Relaxed surfaces of Ni3PtSi4 (P21/m)

Miller indices refer to the conventional cell with roughly a = 5.3 Å, b = 3.4 Å, c = 11.5 Å, beta = 90.4°. A slab's termination, or an adsorbate's site, needn't be the most stable one. Unless it was free, the lattice is the bulk crystal's, which may come from another functional.

A (012) slab (24 Ni, 8 Pt and 32 Si atoms), relaxed in r2SCAN:
64
Lattice="5.2174 0 0 -0.056 13.298 0 0 0 25.127" pbc="T T F"
Si 3.433 11.317 7.248
Si 4.195 1.515 7.253
Si 3.41 4.998 7.335
Si 4.277 8.13 7.451
Pt 5.147 12.776 8.029
Ni 2.585 2.903 8.121
Pt 5.139 3.538 8.201
Ni 2.573 9.435 8.183
Ni 2.649 0.139 8.328
Ni 5.166 6.221 8.264
Ni 5.107 10.065 8.412
Ni 2.649 6.852 8.515
Si 0.996 1.52 8.981
Si 1.664 11.403 9.01
Si 1.651 4.901 9.101
Si 0.917 8.153 9.16
Si 3.515 3.401 10.121
Si 3.516 9.812 10.148
Si 4.08 13.247 10.103
Si 4.231 6.652 10.244
Ni 2.555 1.37 10.889
Ni 0.004 4.698 10.968
Ni 2.529 7.933 11.023
Pt -0.016 11.273 10.972
Pt 5.179 1.918 11.2
Ni 2.606 5.262 11.247
Ni 2.586 11.834 11.226
Ni 5.174 8.506 11.31
Si 1.671 3.34 12.046
Si 1.018 13.236 12.042
Si 0.919 6.553 12.084
Si 1.708 9.824 12.083
Si 3.454 1.713 13.044
Si 4.243 4.984 13.043
Si 3.49 8.196 13.081
Si 4.088 11.598 13.085
Ni -0.013 3.031 13.817
Ni 2.556 6.275 13.88
Pt -0.018 9.618 13.927
Ni 2.519 13 13.901
Ni 2.632 3.603 14.104
Pt 5.177 0.264 14.155
Ni 5.157 6.838 14.159
Ni 2.606 10.166 14.238
Si 0.93 4.884 14.883
Si 1.645 1.724 14.978
Si 1.647 8.135 15.006
Si 1.025 11.587 15.024
Si 4.244 3.384 15.967
Si 3.51 6.635 16.026
Si 3.497 0.134 16.117
Si 4.165 10.016 16.146
Ni 2.513 4.684 16.612
Ni 0.054 1.471 16.715
Ni 2.513 11.397 16.799
Ni 2.589 2.101 16.944
Ni -0.005 5.315 16.863
Pt 0.022 7.999 16.926
Ni 2.576 8.634 17.006
Pt -0.042 12.058 17.098
Si 0.884 3.406 17.676
Si 1.751 6.538 17.792
Si 1.728 0.219 17.879
Si 0.966 10.021 17.874

A (212) slab (36 Ni, 12 Pt and 48 Si atoms), relaxed in r2SCAN:
96
Lattice="8.6067 0 0 -3.1967 12.1479 0 0 0 25.1765" pbc="T T F"
Si 2.139 2.988 7.293
Si 4.925 9.193 7.377
Si -1.92 11.609 7.637
Pt 7.484 0.086 7.711
Ni 4.327 3.344 7.717
Si 6.325 4.808 7.654
Si 3.891 5.658 7.669
Si 0.551 10.414 7.654
Ni 1.618 6.327 7.849
Ni -1.459 9.319 7.757
Ni 3.05 0.963 7.902
Pt 0.061 4.022 7.896
Ni 2.852 9.93 7.926
Si 5.435 1.361 7.982
Ni 5.798 7.056 8.005
Si -0.376 7.408 8.253
Si -0.518 2.004 8.912
Si 2.067 8.159 9.006
Pt 1.546 11.674 9.506
Ni 1.715 2.663 9.619
Ni -1.192 5.683 9.611
Ni 4.426 8.662 9.633
Pt 6.165 3.244 9.671
Si 3.648 4.057 9.703
Si 1.201 5.072 9.684
Si -2.251 9.941 9.701
Si 3.944 10.933 9.671
Ni 0.16 9.245 9.812
Ni 0.5 0.183 9.855
Ni 3.19 6.319 9.885
Si 2.758 0.718 10.153
Si 5.506 6.769 10.278
Si 5.383 1.4 10.99
Si -0.608 7.456 10.978
Ni 7.686 1.962 11.433
Ni 4.748 4.98 11.533
Ni 1.759 7.957 11.454
Si 7.11 4.361 11.584
Si 1.239 10.233 11.589
Pt -1.151 10.976 11.552
Pt 3.386 2.57 11.706
Si 0.955 3.378 11.659
Ni 6.086 8.566 11.699
Si 3.662 9.215 11.664
Ni 0.452 5.623 11.799
Ni 3.128 11.634 11.774
Si 0.022 0.038 12.142
Si 2.813 6.092 12.23
Si 5.319 6.772 12.947
Si 2.7 0.678 13.035
Ni 5.004 1.231 13.403
Ni -0.926 7.241 13.378
Si 4.47 3.649 13.512
Ni 2.046 4.298 13.478
Si -1.43 9.486 13.518
Pt 4.746 10.294 13.47
Pt 0.676 1.888 13.625
Si 6.893 2.631 13.588
Ni 3.384 7.884 13.643
Si 1.022 8.504 13.593
Ni 6.373 4.907 13.723
Ni 0.446 10.902 13.743
Si 0.133 5.408 14.199
Si 2.749 11.464 14.187
Si 2.626 6.095 14.899
Si 5.374 12.146 15.023
Ni 2.222 0.533 15.321
Ni 4.942 6.545 15.291
Ni -0.635 3.619 15.364
Si 4.188 1.931 15.506
Si 1.776 2.924 15.475
Ni 3.706 4.202 15.543
Si -1.675 7.792 15.492
Si 4.484 8.808 15.474
Pt 1.967 9.62 15.506
Ni 0.717 7.181 15.565
Ni -2.19 10.202 15.557
Pt 6.586 1.19 15.67
Si 6.065 4.706 16.17
Si 0.043 10.861 16.264
Si -0.099 5.456 16.923
Ni 2.334 5.808 17.171
Si 2.697 11.503 17.195
Ni 5.28 2.934 17.25
Ni 6.514 6.537 17.327
Pt -0.536 8.842 17.281
Ni 5.082 11.902 17.274
Ni 0.985 3.545 17.42
Pt 3.845 0.631 17.465
Si 1.445 1.255 17.54
Si 7.581 2.451 17.523
Si 4.241 7.206 17.507
Si 1.807 8.056 17.523
Ni 3.805 9.52 17.459
Si 3.207 3.671 17.8
Si 5.993 9.876 17.884

A (11-2) slab (30 Ni, 10 Pt and 40 Si atoms), relaxed in r2SCAN:
80
Lattice="6.2398 0 0 2.4384 12.7432 0 0 0 26.7859" pbc="T T F"
Ni 6.643 2.962 7.699
Ni 4.753 9.126 7.653
Si 4.527 2.407 7.842
Si 2.549 8.801 7.946
Si 6.707 5.141 8.056
Pt 2.767 4.042 8.201
Si 4.344 5.849 8.241
Si 4.753 11.227 8.167
Si 2.424 11.929 8.296
Pt 3.934 0.165 8.393
Ni 7.049 10.298 8.354
Si 2.056 1.667 8.491
Ni 2.05 6.666 8.529
Si 6.459 8.067 8.68
Ni 6.106 1.267 9.426
Ni 4.159 7.725 9.524
Ni 5.103 3.949 9.612
Ni 3.175 10.2 9.77
Si 2.929 3.606 10.503
Si 7.128 9.906 10.533
Pt 1.041 5.142 10.642
Ni 5.392 11.43 10.678
Si 4.419 0.474 10.811
Si 4.89 5.961 10.803
Si 2.438 7.066 10.81
Si 3.042 12.185 10.861
Pt 2.066 1.325 10.975
Ni 6.35 7.755 11.029
Si 6.443 2.875 11.106
Si 4.629 9.293 11.247
Ni 4.237 2.536 12.004
Ni 2.317 8.997 12.045
Ni 3.211 5.162 12.271
Ni 7.58 11.472 12.268
Si 1.002 4.839 13.034
Si 5.262 11.154 12.975
Ni 3.512 12.674 13.225
Pt 5.385 6.386 13.256
Si 4.982 0.678 13.423
Si 2.558 1.709 13.414
Si 3.021 7.24 13.372
Si 6.836 8.271 13.363
Pt 6.433 2.563 13.53
Ni 4.505 9.018 13.561
Si 4.576 4.11 13.752
Si 2.755 10.538 13.81
Ni 2.367 3.787 14.515
Ni 6.676 10.22 14.517
Ni 5.7 12.695 14.741
Ni 1.342 6.413 14.782
Si 3.388 12.4 15.539
Si 5.375 6.074 15.68
Ni 5.469 1.194 15.757
Pt 3.512 7.624 15.811
Si 4.975 9.507 15.925
Si 3.14 1.883 15.976
Si 0.689 2.988 15.983
Si 7.399 8.475 15.975
Pt 4.538 3.807 16.144
Ni 2.625 10.262 16.108
Si 2.65 5.343 16.283
Si 7.129 11.786 16.253
Ni 4.842 11.492 17.016
Ni 6.715 5 17.174
Ni 1.42 1.224 17.262
Ni 5.712 7.682 17.36
Si 5.359 0.882 18.105
Ni 3.529 2.283 18.257
Si 3.523 7.282 18.295
Pt 7.885 8.784 18.393
Ni 7.208 11.394 18.432
Si 1.235 3.1 18.545
Si 5.592 9.763 18.49
Pt 2.812 4.907 18.585
Si 3.264 10.465 18.619
Si 5.111 3.808 18.73
Si 3.03 0.148 18.84
Si 7.291 6.542 18.944
Ni 5.175 5.987 19.087
Ni 3.264 12.566 19.133

A (014) slab (30 Ni, 10 Pt and 40 Si atoms), relaxed in r2SCAN:
80
Lattice="5.2174 0 0 -0.056 17.8157 0 0 0 24.8025" pbc="T T F"
Si 4.191 5.37 7.173
Pt 0.084 3.269 7.407
Si 4.284 14.125 7.426
Ni 0.104 12.121 7.656
Si 1.921 1.65 7.808
Ni 2.677 3.856 7.787
Si 1.817 10.615 8.018
Ni 2.659 12.717 7.966
Si 3.348 17.563 8.133
Ni 2.583 6.572 8.335
Si 3.392 8.837 8.284
Ni 2.611 15.37 8.348
Pt 5.124 7.106 8.573
Si 1.03 4.966 8.778
Ni 5.09 15.815 8.762
Si 0.995 13.807 8.923
Pt 0.042 0.776 9.267
Si 4.012 2.841 9.285
Ni 0.021 9.773 9.399
Si 4.12 11.742 9.428
Si 1.61 8.042 9.94
Si 1.634 16.774 9.867
Ni 2.637 1.105 10.058
Ni 2.611 10.084 10.185
Si 3.501 14.876 10.342
Si 3.517 6.206 10.373
Ni 2.551 4.035 10.509
Ni 2.52 12.788 10.605
Pt 5.18 4.427 10.928
Ni 5.162 13.237 11.001
Si 1.032 2.261 11.055
Si 0.881 11.129 11.157
Si 4.231 0.326 11.485
Si 4.292 9.27 11.531
Ni 0.004 7.153 11.595
Pt -0.024 15.95 11.635
Ni 2.602 7.631 11.995
Ni 2.578 16.462 12.044
Si 1.663 5.533 12.204
Si 1.702 14.236 12.186
Si 3.459 3.58 12.617
Si 3.498 12.282 12.598
Ni 2.583 1.353 12.758
Ni 2.56 10.184 12.808
Pt 5.186 1.866 13.167
Ni 5.158 10.663 13.208
Si 0.869 8.545 13.272
Si 0.93 17.49 13.317
Si 4.28 6.687 13.646
Si 4.129 15.555 13.748
Ni -0.001 4.579 13.801
Pt -0.018 13.389 13.874
Ni 2.641 5.028 14.198
Ni 2.61 13.781 14.294
Si 1.644 11.609 14.429
Si 1.66 2.94 14.46
Ni 2.551 7.731 14.618
Ni 2.524 16.71 14.745
Si 3.527 1.042 14.935
Si 3.551 9.774 14.863
Si 1.041 6.074 15.374
Ni 5.14 8.043 15.403
Si 1.149 14.975 15.518
Pt 5.119 17.039 15.535
Si 4.167 4.009 15.879
Ni 0.071 2 16.04
Si 4.131 12.85 16.025
Pt 0.038 10.71 16.23
Ni 2.55 2.446 16.455
Si 1.769 8.978 16.518
Ni 2.578 11.243 16.468
Si 1.813 0.253 16.669
Ni 2.502 5.098 16.836
Si 3.344 7.2 16.784
Ni 2.485 13.959 17.015
Si 3.241 16.165 16.994
Ni 5.057 5.695 17.146
Si 0.878 3.691 17.376
Pt 5.077 14.547 17.395
Si 0.97 12.446 17.629

A (21-2) slab (36 Ni, 12 Pt and 48 Si atoms), relaxed in r2SCAN:
96
Lattice="8.6067 0 0 3.1288 12.1174 0 0 0 25.3927" pbc="T T F"
Si 3.966 2.694 7.244
Si 10.076 8.164 7.52
Si 8.975 12.003 7.574
Pt 6.351 2.288 7.728
Si 8.424 0.872 7.768
Si 3.197 5.989 7.812
Ni 9.516 5.533 7.916
Si 5.681 7.019 7.876
Ni 3.704 8.242 7.921
Pt 10.947 10.585 7.94
Ni 6.7 11.311 7.876
Ni 5.096 4.71 8.028
Ni 2.004 1.625 8.06
Ni 7.963 7.523 8.094
Si 7.517 4.367 8.209
Si 4.8 10.159 8.313
Si 1.365 3.584 8.911
Si 7.2 9.397 8.991
Si 3.185 0.531 9.623
Pt 3.766 2.936 9.704
Ni 6.726 5.992 9.709
Ni 9.603 8.894 9.747
Ni 4.006 12.001 9.663
Ni 8.193 2.287 9.759
Si 9.08 6.632 9.826
Si 5.818 1.605 9.887
Si 2.949 7.61 9.898
Ni 5.348 8.298 9.924
Pt 8.373 11.322 9.936
Ni 2.453 5.36 9.987
Si 4.818 4.971 10.34
Si 10.749 10.805 10.364
Si 7.299 4.132 10.945
Si 4.569 10.083 11.047
Ni 6.83 0.551 11.632
Si 0.487 1.22 11.563
Pt 1.082 3.603 11.56
Ni 6.966 9.578 11.567
Ni 4.037 6.679 11.67
Si 6.388 7.313 11.684
Ni 5.399 2.996 11.782
Si 8.882 8.294 11.819
Ni 2.671 8.984 11.795
Si 3.101 2.299 11.904
Ni 8.327 6.023 11.89
Pt 5.644 12.029 11.885
Si 2.118 5.602 12.357
Si 8.044 11.474 12.391
Si 4.573 4.861 13.002
Si 10.499 10.732 13.035
Si 6.387 1.918 13.489
Pt 6.973 4.305 13.508
Ni 4.291 10.311 13.503
Ni 4.09 1.221 13.611
Ni 9.946 7.35 13.598
Si 3.735 8.04 13.573
Si 6.229 9.022 13.709
Ni 8.58 9.656 13.722
Pt 8.406 0.614 13.833
Si 9.002 2.997 13.83
Ni 2.658 3.666 13.761
Ni 5.651 6.756 13.825
Si 8.048 6.252 14.346
Si 2.189 0.085 14.448
Si 1.868 5.529 15.029
Si 7.799 11.364 15.053
Ni 10.164 10.975 15.405
Si 3.671 2.612 15.505
Pt 4.245 5.013 15.457
Ni 7.269 8.036 15.468
Si 9.668 8.724 15.494
Ni 1.296 1.93 15.634
Ni 3.014 7.441 15.646
Si 3.537 9.702 15.567
Pt 5.722 1.281 15.689
Ni 8.611 4.333 15.73
Ni 5.891 10.343 15.684
Si 6.304 3.686 15.77
Si 5.417 6.937 16.402
Si 8.123 0.633 16.482
Si 7.817 6.176 17.08
Si 5.1 11.967 17.184
Ni 7.484 2.592 17.333
Ni 4.654 8.811 17.299
Ni 7.521 11.625 17.365
Ni 5.917 5.023 17.517
Pt 1.67 5.749 17.452
Ni 8.913 8.092 17.472
Si 6.936 9.316 17.517
Ni 3.101 10.801 17.477
Si 1.065 3.345 17.625
Si 9.42 10.345 17.581
Pt 3.137 1.929 17.665
Si 3.643 4.332 17.819
Si 2.542 8.171 17.872
Si 5.522 1.523 18.148

A (21-1) slab (36 Ni, 12 Pt and 48 Si atoms), relaxed in r2SCAN:
96
Lattice="8.6067 0 0 -2.7559 11.5803 0 0 0 27.0587" pbc="T T F"
Si 6.869 2.24 7.271
Si 2.728 0.838 7.743
Ni 4.918 1.106 7.828
Pt 0.653 2.046 7.777
Si 1.501 4.314 8.251
Si 5.944 5.401 8.35
Ni -0.814 4.106 8.395
Ni 3.689 4.901 8.358
Si 4.235 7.554 8.418
Si -0.171 6.393 8.598
Ni 2.117 6.754 8.843
Ni 6.479 7.565 8.821
Si 3.976 2.739 9.05
Si 3.178 11.134 9.042
Ni 0.811 10.771 9.143
Pt 5.14 9.785 9.228
Si 8.462 0.577 9.446
Si -1.014 9.416 9.482
Pt 6.505 2.016 9.702
Ni 2.056 1.39 9.91
Si 1.311 8.534 9.955
Ni 5.173 4.375 10.345
Ni 0.789 5.101 10.328
Si 3.201 5.629 10.451
Si 7.534 3.88 10.706
Si 5.676 6.621 10.663
Ni 3.696 7.887 10.719
Ni -0.524 7.329 10.806
Si 3.195 0.044 11.23
Si 1.373 3.085 11.238
Ni -1.889 10.954 11.182
Pt 2.435 10.243 11.277
Pt 3.832 2.4 11.634
Si 5.809 1.005 11.71
Si 4.838 9.661 11.68
Ni 8.145 1.71 11.755
Ni 6.77 5.406 12.244
Si -1.337 8.856 12.213
Ni 2.449 4.739 12.41
Si 0.497 6.062 12.419
Ni 1.078 8.284 12.645
Si 4.852 4.247 12.741
Si 2.997 6.996 12.692
Ni 5.382 7.64 12.782
Ni 4.055 11.289 13.236
Si 0.491 0.378 13.316
Si 7.308 3.377 13.281
Pt -0.233 10.636 13.328
Si 3.112 1.44 13.743
Pt 1.08 2.763 13.731
Ni 5.399 2.11 13.823
Si 2.146 10.022 13.778
Ni 4.072 5.759 14.277
Si 4.602 9.152 14.318
Ni -0.23 5.115 14.414
Si 6.457 6.403 14.367
Si 0.351 7.337 14.639
Ni -1.602 8.66 14.648
Si 2.184 4.543 14.846
Ni 2.685 7.993 14.814
Ni 4.065 0.109 15.304
Si 6.401 0.814 15.348
Si 4.617 3.738 15.379
Pt 5.622 10.999 15.424
Si 0.408 1.775 15.829
Pt 7.019 3.156 15.782
Si -0.525 10.314 15.821
Ni 2.737 2.444 15.877
Ni 5.758 5.512 16.34
Ni 1.371 6.07 16.253
Si 3.779 6.778 16.396
Si 1.92 9.519 16.353
Si 6.253 7.77 16.607
Ni 0.059 8.298 16.731
Ni 4.281 9.023 16.713
Ni 1.547 0.429 17.149
Si -0.463 4.864 17.104
Pt 2.949 11.383 17.356
Si 3.748 1.242 17.612
Si 1.861 3.983 17.577
Pt 4.315 3.614 17.831
Ni 0.036 2.628 17.915
Si 6.277 2.265 18.017
Si 5.478 10.66 18.009
Ni 2.975 5.833 18.238
Ni -1.27 6.645 18.215
Si 1.018 7.006 18.461
Si 5.219 5.845 18.641
Si 3.511 7.998 18.709
Ni 5.765 8.498 18.701
Ni 1.661 9.293 18.664
Si -0.653 9.085 18.807
Ni 7.292 0.712 19.23
Si 0.876 0.981 19.316
Pt 0.194 11.353 19.282
Si 2.585 11.159 19.788

A (21-3) slab (36 Ni, 12 Pt and 48 Si atoms), relaxed in r2SCAN:
96
Lattice="8.6067 0 0 0.4068 12.968 0 0 0 25.3796" pbc="T T F"
Si 5.328 1.887 7.581
Ni 7.427 2.908 7.639
Si 4.685 10.078 7.607
Pt 5.607 12.458 7.789
Si 7.267 5.037 8.017
Ni 6.926 10.237 7.986
Si 0.303 9.113 8.137
Si 6.413 8.01 8.238
Si 8.006 12.215 8.22
Ni 2.549 9.664 8.26
Ni 4.118 7.601 8.382
Pt 1.003 4.37 8.624
Ni 8.375 6.873 8.635
Si 0.486 1.955 8.839
Si 1.749 11.675 8.789
Si 3.14 3.062 8.908
Si 2.148 6.484 8.874
Ni 5.415 3.696 8.958
Ni 6.814 1.212 9.254
Pt 2.504 0.707 9.382
Si 4.569 5.769 9.621
Ni 4.163 11.213 9.676
Si 4.863 0.224 10.048
Si 6.144 9.975 10.047
Ni 8.522 10.629 9.988
Ni 1.33 8.33 10.095
Si 3.663 8.992 10.082
Pt 6.937 5.315 10.527
Ni 5.638 7.758 10.453
Ni 2.68 4.706 10.684
Si 6.398 2.929 10.848
Ni 4.085 2.294 10.92
Si 0.388 4.059 10.888
Si 8.002 7.428 10.877
Si 7.746 12.566 10.856
Pt 8.441 1.693 11.284
Ni 1.512 12.158 11.359
Si 1.854 6.691 11.617
Ni 5.817 11.605 11.716
Si 2.201 1.201 11.779
Si 0.97 9.92 11.84
Si 3.432 10.925 11.783
Ni 7.208 9.286 11.956
Pt 4.279 6.231 12.218
Ni 2.903 8.677 12.216
Si 4.627 0.585 12.619
Si 3.64 3.894 12.554
Ni 8.567 5.67 12.593
Ni 1.362 3.228 12.787
Si 6.289 5.004 12.825
Si 5.302 8.313 12.76
Ni 7.026 0.221 13.164
Pt 5.65 2.667 13.162
Ni 3.128 12.58 13.424
Si 0.759 11.946 13.54
Si 7.728 7.697 13.601
Si 6.904 10.941 13.597
Ni 4.519 10.261 13.664
Si 8.075 2.207 13.763
Ni 8.824 9.708 14.021
Pt 1.488 7.205 14.096
Si 1.927 1.47 14.503
Si 0.935 4.839 14.492
Si 3.531 5.969 14.531
Ni 5.844 6.604 14.459
Si 2.59 9.3 14.524
Ni 7.249 4.192 14.696
Ni 4.291 1.14 14.926
Pt 2.992 3.583 14.853
Ni 8.599 0.569 15.285
Si 5.066 8.674 15.332
Si 4.192 11.891 15.333
Si 6.673 12.874 15.298
Ni 1.814 11.237 15.391
Ni 6.173 10.653 15.704
Si 5.36 3.129 15.758
Pt 7.426 8.191 15.997
Ni 3.115 7.686 16.126
Ni 4.514 5.202 16.422
Si 7.781 2.414 16.506
Si 6.789 5.836 16.472
Si 0.836 6.943 16.541
Si 8.587 10.191 16.591
Ni 1.554 2.025 16.745
Pt 0.32 4.528 16.755
Ni 5.811 1.297 16.997
Si 3.516 0.889 17.142
Ni 7.787 12.202 17.119
Si 2.33 9.651 17.16
Si 1.427 12.753 17.242
Si 2.662 3.861 17.362
Ni 3.41 11.629 17.394
Pt 4.729 9.408 17.591
Ni 2.502 5.99 17.741
Si 4.601 7.011 17.799
Si 5.65 11.788 17.772

A (001) slab (12 Ni, 4 Pt and 16 Si atoms), relaxed in r2SCAN:
32
Lattice="5.2174 0 0 0 6.8451 0 0 0 24.6754" pbc="T T F"
Si 1.615 2.579 7.135
Si 0.839 5.998 7.328
Ni 2.52 0.632 7.941
Ni 2.523 4.52 7.948
Pt 5.196 1.12 8.293
Pt 5.198 4.043 8.311
Si 3.396 2.573 9.034
Si 3.767 6.004 9.04
Si 1.629 0.873 10.085
Si 1.649 4.265 10.094
Ni 0.023 2.577 10.653
Ni 0.097 5.98 10.662
Ni 2.687 6.001 11.242
Ni 2.663 2.56 11.267
Si 4.262 4.28 11.83
Si 4.314 0.857 11.851
Si 0.961 2.564 12.784
Si 1.013 5.986 12.806
Ni 2.612 0.862 13.369
Ni 2.588 4.266 13.394
Ni 0.035 0.845 13.982
Ni 5.179 4.287 13.974
Si 3.626 6.001 14.541
Si 3.646 2.548 14.551
Si 1.879 0.848 15.601
Si 1.508 4.263 15.596
Pt 0.079 2.302 16.342
Pt 0.077 6.224 16.325
Ni 2.755 2.79 16.694
Ni 2.753 5.746 16.688
Si 4.436 4.269 17.307
Si 3.66 0.842 17.501

A (213) slab (36 Ni, 12 Pt and 48 Si atoms), relaxed in r2SCAN with the first 38 atoms held:
96
Lattice="8.6067 0 0 -0.4747 13.0107 0 0 0 25.1467" pbc="T T F"
Ni 5.653 11.755 10.594
Si 3.274 12.362 10.588
Si 1.313 0.382 10.729
Si 2.235 3.762 10.746
Si 2.383 9.209 10.741
Pt 7.506 1.16 10.765
Ni 3.205 1.747 11.091
Ni 4.52 4.251 11.215
Pt 0.219 4.838 11.541
Si 5.49 2.236 11.56
Si 6.413 5.615 11.577
Si 4.868 9.8 11.565
Si 3.976 6.647 11.718
Ni 1.598 7.253 11.712
Ni 5.911 7.837 12.047
Ni 7.224 10.172 12.077
Ni 2.931 10.755 12.412
Si 0.552 11.362 12.406
Si 6.723 12.393 12.547
Pt 4.784 0.161 12.583
Si 8.119 2.763 12.564
Si 8.267 8.209 12.559
Ni 0.483 0.747 12.909
Ni 1.798 3.251 13.033
Si 2.768 1.236 13.378
Pt 6.104 3.838 13.359
Si 3.691 4.616 13.395
Si 2.146 8.8 13.383
Si 1.254 5.647 13.536
Ni 7.482 6.254 13.53
Ni 3.189 6.837 13.865
Ni 4.502 9.173 13.895
Ni 0.209 9.756 14.23
Si 6.437 10.362 14.224
Si 5.397 1.763 14.382
Si 5.545 7.209 14.377
Si 4.001 11.394 14.365
Pt 1.587 12.172 14.401
Si 7.742 6.301 7.388
Ni 0.157 4.239 7.733
Ni 1.36 6.338 7.723
Si 2.433 4.231 7.817
Si 3.235 7.667 7.876
Pt 5.483 6.746 8.026
Si 0.778 8.58 8.052
Si 1.744 11.931 8.157
Ni 7.077 9.009 8.267
Si 4.824 4.508 8.532
Ni 2.712 9.831 8.531
Ni 4.007 12.123 8.556
Si 6.504 0.286 8.694
Si 4.011 1.36 8.849
Si 5.113 10.153 8.81
Pt 1.691 2.25 8.944
Ni -0.263 12.716 8.893
Ni 5.863 2.686 9.327
Ni 7.174 5.217 9.451
Si 8.172 3.195 9.63
Si 7.557 10.748 9.602
Pt 3.046 5.81 9.707
Si 0.536 6.58 9.771
Si 6.667 7.551 9.916
Ni 4.302 8.254 9.937
Ni 0.035 8.801 10.299
Ni 1.323 11.152 10.341
Ni 5.95 12.743 14.703
Ni 7.67 2.217 14.784
Pt 3.368 2.833 15.206
Si 1 3.626 15.181
Si 8.03 7.811 15.209
Si 7.165 4.593 15.322
Ni 4.79 5.261 15.313
Si 0.097 0.21 15.486
Ni 0.488 5.834 15.636
Ni 1.713 8.25 15.667
Ni 6.076 8.725 15.92
Si 2.96 6.308 16.108
Si 3.617 9.517 16.065
Si 1.207 10.502 16.255
Pt 7.429 11.085 16.317
Si 2.618 0.779 16.407
Ni 3.232 11.801 16.459
Ni 4.979 1.266 16.606
Pt 0.627 2.08 16.921
Si 6.816 2.551 17.044
Ni 2.119 4.43 17.048
Si 5.425 12.331 17.02
Si 5.363 6.843 17.156
Si 4.367 3.728 17.252
Ni 6.359 4.826 17.348
Ni 7.748 7.009 17.4
Ni 3.416 7.916 17.617
Si -0.049 4.562 17.697
Pt 5.055 10.157 17.798
Si 1.399 6.674 17.879
Si 7.218 9.13 17.862

A (210) slab (30 Ni, 10 Pt and 40 Si atoms), relaxed in r2SCAN:
80
Lattice="8.6067 0 0 -0.034 11.401 0 0 0 24.277" pbc="T T F"
Si 0.907 2.404 7.209
Si 5.41 0.784 7.378
Si 5.431 6.514 7.391
Si 1.129 7.521 7.351
Ni 7.597 1.135 7.617
Pt 3.273 1.863 7.574
Ni 7.646 6.706 7.637
Ni 3.364 7.4 7.643
Pt 1.99 9.485 8.548
Ni 1.988 3.885 8.645
Si 4.433 9.08 8.609
Ni 6.258 10.455 8.596
Si 0.019 10.84 8.553
Si 4.366 3.593 8.73
Ni 6.314 4.778 8.691
Si 0.08 5.088 8.679
Si 6.711 2.538 9.092
Si 6.722 8.098 9.057
Si 2.575 0.362 9.195
Si 2.451 6.069 9.151
Pt 0.623 1.719 9.621
Ni 0.527 7.364 9.65
Ni 4.816 1.151 9.671
Ni 4.831 6.775 9.656
Ni 7.886 3.956 10.612
Pt 7.888 9.581 10.577
Ni 3.59 10.305 10.629
Ni 3.575 4.685 10.651
Si 5.877 10.935 10.795
Si 1.655 3.437 10.913
Si 5.938 5.229 10.904
Si 1.682 8.93 10.891
Si 4.116 2.555 11.304
Si 8.438 6.073 11.334
Si 4.098 8.046 11.3
Si 8.526 0.402 11.42
Ni 2.27 1.135 11.584
Pt 6.542 1.788 11.583
Ni 2.22 6.749 11.553
Ni 6.533 7.385 11.559
Ni 5.203 4 12.718
Ni 0.908 4.636 12.724
Pt 5.193 9.597 12.694
Ni 0.859 10.249 12.693
Si 3.298 5.311 12.943
Si 3.209 10.982 12.857
Si 7.638 3.338 12.977
Si 7.619 8.83 12.973
Si 1.447 2.454 13.386
Si 5.797 6.156 13.373
Si 1.474 7.948 13.364
Si 5.858 0.45 13.482
Ni 8.145 1.08 13.648
Ni 8.161 6.7 13.626
Pt 3.847 1.804 13.7
Ni 3.85 7.429 13.665
Ni 2.601 4.021 14.627
Ni 6.905 4.61 14.621
Ni 6.919 10.233 14.606
Pt 2.506 9.666 14.656
Si 0.677 5.316 15.126
Si 0.553 11.023 15.081
Si 5.013 3.286 15.22
Si 5.025 8.847 15.185
Si 7.37 7.792 15.547
Si 3.049 6.297 15.598
Ni 5.422 6.607 15.586
Ni 1.141 7.5 15.632
Si 3.11 0.545 15.724
Ni 5.477 0.929 15.681
Pt 1.139 1.9 15.729
Si 7.302 2.305 15.668
Ni 8.371 3.985 16.634
Ni 4.09 4.679 16.64
Pt 8.463 9.522 16.703
Ni 4.138 10.25 16.66
Si 2 3.863 16.926
Si 6.305 4.871 16.886
Si 6.326 10.601 16.899
Si 2.222 8.98 17.068
